Relaxed point defects in Sn13Ge4 (Fd-3m)

Each is one defect in a periodic cell, named by the atoms that it adds and removes. Nearby atoms may have rearranged, and its site needn't be the most stable one. Unless it was free, the lattice is the bulk crystal's, which may come from another functional.

One interstitial Ge atom (Ge17Sn52, charge +2), relaxed in r2SCAN:
69
Lattice="-8.5541 -8.5541 0 8.5541 -8.5541 0 0 0 17.1082" pbc="T T T"
Ge 0.641 -13.414 0.626
Ge -4.846 -7.97 0.625
Sn -1.891 -13.951 1.206
Sn 1.194 -10.864 1.164
Sn -5.375 -10.512 1.176
Sn -2.309 -7.424 1.175
Sn 5.465 -9.703 2.035
Sn -1.101 -3.152 1.984
Sn -6.38 -6.421 2.168
Sn -1.094 -9.684 2.342
Sn -3.096 -11.675 2.362
Sn 3.169 -10.878 3.177
Sn 6.649 -7.415 3.178
Sn -2.296 -5.425 3.162
Sn 1.169 -1.957 3.162
Ge -7.921 -7.966 3.705
Ge -4.834 -4.87 3.703
Ge -3.659 -12.238 4.892
Ge -0.561 -9.14 4.886
Sn 1.973 -9.68 5.437
Sn -1.108 -6.6 5.433
Sn 5.436 -6.229 5.436
Sn 2.355 -3.134 5.437
Sn -7.383 -7.405 6.243
Sn -5.39 -5.407 6.241
Sn -2.112 -10.687 6.421
Sn 3.148 -7.397 6.603
Sn 1.154 -5.397 6.613
Sn -1.108 -14.786 7.419
Sn 1.966 -11.691 7.412
Sn -6.21 -9.682 7.421
Sn -3.124 -6.604 7.413
Ge -0.573 -12.238 7.962
Ge -3.667 -9.145 7.955
Ge 3.676 -7.954 9.142
Ge 0.594 -4.842 9.149
Sn 3.137 -10.495 9.678
Sn 6.218 -7.418 9.676
Sn -1.936 -5.423 9.682
Sn 1.141 -2.295 9.709
Sn -1.128 -11.678 10.495
Sn -3.123 -9.681 10.493
Sn 2.123 -6.413 10.668
Sn -3.151 -3.155 10.835
Sn 7.375 -9.696 10.87
Sn -2.392 -13.947 11.623
Sn -5.406 -10.832 11.688
Sn 1.141 -10.497 11.674
Sn -1.939 -7.413 11.68
Ge 0.595 -7.962 12.215
Ge 3.649 -4.837 12.196
Ge -3.756 -3.773 13.34
Ge -0.53 -0.592 13.453
Sn -1.098 -15.047 13.923
Sn 2.3 -11.692 13.947
Sn -6.537 -9.696 14.008
Sn -3.106 -6.276 13.982
Sn 3.074 -5.403 14.706
Sn 1.132 -7.439 14.76
Sn -2.145 -2.339 14.942
Sn 1.185 -13.961 15.201
Sn -5.384 -7.415 15.198
Sn 2.33 -9.707 15.942
Ge 7.45 -8.477 16.045
Sn 5.368 -6.476 16.033
Sn -1.122 -6.273 16.001
Sn 1.99 -3.132 16.008
Ge 4.906 -9.152 16.593
Ge -0.537 -3.741 16.559
